Relaxed crystal structures

Ta2S5 (Immm), relaxed in r2SCAN+rVV10:
{"group": "Immm", "cell": {"a": 3.712, "b": 6.342, "c": 12.727}, "sites": [["Ta", "4i", 0, 0, 0.1868], ["S", "2a", 0, 0, 0], ["S", "8l", 0, 0.2378, 0.3449]]}

Ta2S5 (P21/m), relaxed in r2SCAN+rVV10:
{"group": "P2_1/m", "cell": {"a": 8.854, "b": 3.365, "c": 10.077, "beta": 115.46}, "sites": [["Ta", "2e", 0.2212, 0.25, 0.1385], ["Ta", "2e", 0.053, 0.75, 0.4059], ["S", "2e", 0.0092, 0.75, 0.1322], ["S", "2e", 0.3416, 0.75, 0.0236], ["S", "2e", 0.4536, 0.75, 0.2501], ["S", "2e", 0.2617, 0.25, 0.407], ["S", "2e", 0.1694, 0.75, 0.6743]]}

Ta2S5 (P21/m), relaxed in r2SCAN+rVV10:
{"group": "P2_1/m", "cell": {"a": 29.536, "b": 3.361, "c": 11.44, "beta": 99.69}, "sites": [["Ta", "2e", 0.1928, 0.25, 0.4162], ["Ta", "2e", 0.0737, 0.75, 0.2327], ["Ta", "2e", 0.1172, 0.75, 0.6543], ["Ta", "2e", 0.1499, 0.25, 0.9952], ["Ta", "2e", 0.3958, 0.75, 0.5786], ["Ta", "2e", 0.3954, 0.25, 0.8295], ["Ta", "2e", 0.3948, 0.75, 0.0776], ["Ta", "2e", 0.3953, 0.25, 0.3289], ["S", "2e", 0.1298, 0.75, 0.4321], ["S", "2e", 0.1368, 0.25, 0.217], ["S", "2e", 0.2298, 0.75, 0.2968], ["S", "2e", 0.0368, 0.25, 0.3515], ["S", "2e", 0.2449, 0.75, 0.5171], ["S", "2e", 0.0209, 0.25, 0.1328], ["S", "2e", 0.1792, 0.25, 0.6368], ["S", "2e", 0.0882, 0.75, 0.0135], ["S", "2e", 0.0594, 0.25, 0.5541], ["S", "2e", 0.208, 0.75, 0.0946], ["S", "2e", 0.0909, 0.25, 0.7902], ["S", "2e", 0.1757, 0.75, 0.8591], ["S", "2e", 0.342, 0.25, 0.4722], ["S", "2e", 0.3423, 0.75, 0.722], ["S", "2e", 0.341, 0.25, 0.9712], ["S", "2e", 0.3417, 0.75, 0.2214], ["S", "2e", 0.4491, 0.25, 0.518], ["S", "2e", 0.4487, 0.75, 0.7684], ["S", "2e", 0.4485, 0.25, 0.0187], ["S", "2e", 0.4482, 0.75, 0.2673]]}

Ta2S5 (C2/c), relaxed in r2SCAN+rVV10:
{"group": "C2/c", "cell": {"a": 15.356, "b": 5.613, "c": 6.981, "beta": 104.8}, "sites": [["Ta", "8f", 0.1419, 0.2571, 0.3358], ["S", "4e", 0, 0.0624, 0.25], ["S", "8f", 0.089, 0.4841, 0.0357], ["S", "8f", 0.2831, 0.4954, 0.3942]]}

Ta2S5 (P21/m), relaxed in r2SCAN+rVV10:
{"group": "P2_1/m", "cell": {"a": 10.045, "b": 3.37, "c": 16.575, "beta": 102.97}, "sites": [["Ta", "2e", 0.1732, 0.25, 0.9719], ["Ta", "2e", 0.2739, 0.75, 0.2067], ["Ta", "2e", 0.6105, 0.25, 0.3462], ["Ta", "2e", 0.8775, 0.75, 0.4539], ["S", "2e", 0.0921, 0.75, 0.0647], ["S", "2e", 0.1197, 0.75, 0.8561], ["S", "2e", 0.3434, 0.75, 0.9564], ["S", "2e", 0.3478, 0.25, 0.1143], ["S", "2e", 0.0947, 0.25, 0.2265], ["S", "2e", 0.3503, 0.25, 0.3216], ["S", "2e", 0.5532, 0.75, 0.2364], ["S", "2e", 0.6206, 0.75, 0.4536], ["S", "2e", 0.8415, 0.25, 0.3383], ["S", "2e", 0.8863, 0.25, 0.5621]]}

Ta2S5 (P21/m), relaxed in r2SCAN+rVV10:
{"group": "P2_1/m", "cell": {"a": 16.295, "b": 3.369, "c": 10.156, "beta": 104.21}, "sites": [["Ta", "2e", 0.8697, 0.25, 0.7032], ["Ta", "2e", 0.7303, 0.75, 0.9377], ["Ta", "2e", 0.6992, 0.25, 0.2017], ["Ta", "2e", 0.6618, 0.75, 0.4666], ["S", "2e", 0.9523, 0.75, 0.6024], ["S", "2e", 0.9805, 0.75, 0.8109], ["S", "2e", 0.7593, 0.75, 0.6994], ["S", "2e", 0.8466, 0.25, 0.9411], ["S", "2e", 0.6256, 0.25, 0.8084], ["S", "2e", 0.8063, 0.75, 0.1823], ["S", "2e", 0.612, 0.75, 0.0543], ["S", "2e", 0.7732, 0.25, 0.4492], ["S", "2e", 0.5782, 0.25, 0.3109], ["S", "2e", 0.5956, 0.25, 0.591]]}

Ta2S5 (Pm), relaxed in r2SCAN+rVV10:
{"group": "Pm", "cell": {"a": 9.738, "b": 3.359, "c": 33.791, "beta": 92.18}, "sites": [["Ta", "1a", 0.1101, 0, 0.0449], ["Ta", "1b", 0.8826, 0.5, 0.9523], ["Ta", "1b", 0.7535, 0.5, 0.0865], ["Ta", "1a", 0.2333, 0, 0.9098], ["Ta", "1a", 0.4619, 0, 0.3239], ["Ta", "1b", 0.255, 0.5, 0.2265], ["Ta", "1b", 0.0937, 0.5, 0.3579], ["Ta", "1a", 0.6252, 0, 0.1929], ["Ta", "1a", 0.9506, 0, 0.4596], ["Ta", "1b", 0.723, 0.5, 0.5148], ["Ta", "1a", 0.4995, 0, 0.5674], ["Ta", "1b", 0.2793, 0.5, 0.6204], ["Ta", "1a", 0.0564, 0, 0.6741], ["Ta", "1b", 0.8345, 0.5, 0.7266], ["Ta", "1a", 0.6136, 0, 0.7803], ["Ta", "1b", 0.4102, 0.5, 0.8412], ["S", "1b", 0.9224, 0.5, 0.0283], ["S", "1a", 0.0695, 0, 0.9694], ["S", "1b", 0.2851, 0.5, 0.0235], ["S", "1a", 0.7064, 0, 0.9734], ["S", "1b", 0.2088, 0.5, 0.0905], ["S", "1a", 0.7987, 0, 0.9052], ["S", "1a", 0.9393, 0, 0.1033], ["S", "1b", 0.0522, 0.5, 0.8936], ["S", "1a", 0.6485, 0, 0.0378], ["S", "1b", 0.3414, 0.5, 0.9565], ["S", "1a", 0.5944, 0, 0.1145], ["S", "1b", 0.2772, 0.5, 0.3031], ["S", "1a", 0.44, 0, 0.2476], ["S", "1b", 0.6444, 0.5, 0.3066], ["S", "1a", 0.0733, 0, 0.2443], ["S", "1b", 0.5366, 0.5, 0.3722], ["S", "1a", 0.1792, 0, 0.1782], ["S", "1a", 0.2756, 0, 0.3779], ["S", "1b", 0.4427, 0.5, 0.1732], ["S", "1a", 1.0013, 0, 0.3072], ["S", "1b", 0.7186, 0.5, 0.243], ["S", "1a", 0.9258, 0, 0.3823], ["S", "1b", 0.7873, 0.5, 0.1656], ["S", "1b", 0.1164, 0.5, 0.4366], ["S", "1b", -0.0234, 0.5, 0.5146], ["S", "1b", 0.7643, 0.5, 0.4439], ["S", "1a", 0.7527, 0, 0.568], ["S", "1a", 0.5442, 0, 0.496], ["S", "1b", 0.5314, 0.5, 0.621], ["S", "1b", 0.3207, 0.5, 0.5489], ["S", "1a", 0.3084, 0, 0.6742], ["S", "1a", 0.0997, 0, 0.6028], ["S", "1b", 0.0874, 0.5, 0.7277], ["S", "1b", 0.8774, 0.5, 0.6555], ["S", "1a", 0.8674, 0, 0.7798], ["S", "1a", 0.6528, 0, 0.7093], ["S", "1b", 0.6606, 0.5, 0.8323], ["S", "1b", 0.4279, 0.5, 0.7679], ["S", "1a", 0.4756, 0, 0.8916], ["S", "1a", 0.2273, 0, 0.8336]]}

Ta2S5 (Pm), relaxed in r2SCAN+rVV10:
{"group": "Pm", "cell": {"a": 9.755, "b": 3.35, "c": 42.197, "beta": 95.46}, "sites": [["Ta", "1a", 0.1181, 0, 0.0362], ["Ta", "1b", 0.757, 0.5, 0.0686], ["Ta", "1a", 0.6433, 0, 0.1526], ["Ta", "1b", 0.0118, 0.5, 0.1797], ["Ta", "1a", 0.8961, 0, 0.2644], ["Ta", "1b", 0.5229, 0.5, 0.292], ["Ta", "1a", 0.7334, 0, 0.3706], ["Ta", "1b", 0.3817, 0.5, 0.3979], ["Ta", "1a", 0.2592, 0, 0.48], ["Ta", "1b", 0.0401, 0.5, 0.5254], ["Ta", "1a", 0.8341, 0, 0.5663], ["Ta", "1b", 0.6202, 0.5, 0.6096], ["Ta", "1a", 0.4101, 0, 0.6525], ["Ta", "1b", 0.1986, 0.5, 0.6956], ["Ta", "1a", 0.9876, 0, 0.7381], ["Ta", "1b", 0.7742, 0.5, 0.7807], ["Ta", "1a", 0.5645, 0, 0.8236], ["Ta", "1b", 0.3755, 0.5, 0.8729], ["Ta", "1a", 0.2134, 0, 0.9274], ["Ta", "1b", 0.8779, 0.5, 0.9611], ["S", "1b", 0.9253, 0.5, 0.0223], ["S", "1b", 0.2875, 0.5, 0.017], ["S", "1b", 0.218, 0.5, 0.074], ["S", "1a", 0.9452, 0, 0.0819], ["S", "1a", 0.6539, 0, 0.0296], ["S", "1a", 0.6011, 0, 0.0919], ["S", "1b", 0.809, 0.5, 0.1349], ["S", "1a", 0.8459, 0, 0.1973], ["S", "1b", 0.548, 0.5, 0.1892], ["S", "1b", 0.4516, 0.5, 0.1428], ["S", "1a", 0.1073, 0, 0.143], ["S", "1a", 0.2031, 0, 0.1894], ["S", "1b", 0.5526, 0.5, 0.3534], ["S", "1a", 0.7116, 0, 0.3094], ["S", "1b", 0.9198, 0.5, 0.3633], ["S", "1a", 0.3441, 0, 0.3065], ["S", "1b", 0.8361, 0.5, 0.4091], ["S", "1a", 0.4366, 0, 0.2527], ["S", "1a", 0.5674, 0, 0.4143], ["S", "1b", 0.7087, 0.5, 0.2497], ["S", "1a", 0.2803, 0, 0.3567], ["S", "1b", -0.013, 0.5, 0.3041], ["S", "1a", 0.2185, 0, 0.4172], ["S", "1b", 0.0521, 0.5, 0.2408], ["S", "1b", 0.4197, 0.5, 0.461], ["S", "1b", 0.2968, 0.5, 0.5239], ["S", "1b", 0.0712, 0.5, 0.4679], ["S", "1a", 0.0868, 0, 0.5675], ["S", "1a", 0.8614, 0, 0.509], ["S", "1b", 0.8718, 0.5, 0.6096], ["S", "1b", 0.6504, 0.5, 0.5523], ["S", "1a", 0.6619, 0, 0.6527], ["S", "1a", 0.4376, 0, 0.595], ["S", "1b", 0.4506, 0.5, 0.6956], ["S", "1b", 0.2275, 0.5, 0.6382], ["S", "1a", 0.2398, 0, 0.7388], ["S", "1a", 0.0162, 0, 0.6808], ["S", "1b", 0.027, 0.5, 0.7813], ["S", "1b", 0.8048, 0.5, 0.7235], ["S", "1a", 0.8191, 0, 0.8234], ["S", "1a", 0.5895, 0, 0.7665], ["S", "1b", 0.6225, 0.5, 0.8653], ["S", "1b", 0.3772, 0.5, 0.8139], ["S", "1a", 0.452, 0, 0.9135], ["S", "1a", 0.1911, 0, 0.8666], ["S", "1a", 0.0643, 0, 0.9754], ["S", "1a", 0.7013, 0, 0.9741], ["S", "1a", 0.7744, 0, 0.924], ["S", "1b", 0.0289, 0.5, 0.9142], ["S", "1b", 0.3319, 0.5, 0.9659]]}

Ta2S5 (C2/m), relaxed in r2SCAN:
{"group": "C2/m", "cell": {"a": 6.018, "b": 17.564, "c": 6.002, "beta": 90.38}, "sites": [["Ta", "4g", 0, 0.0946, 0], ["Ta", "4g", 0, 0.3109, 0], ["S", "4i", 0.1437, 0, 0.7592], ["S", "8j", 0.1698, 0.1994, 0.766], ["S", "8j", 0.1739, 0.3942, 0.7575]]}
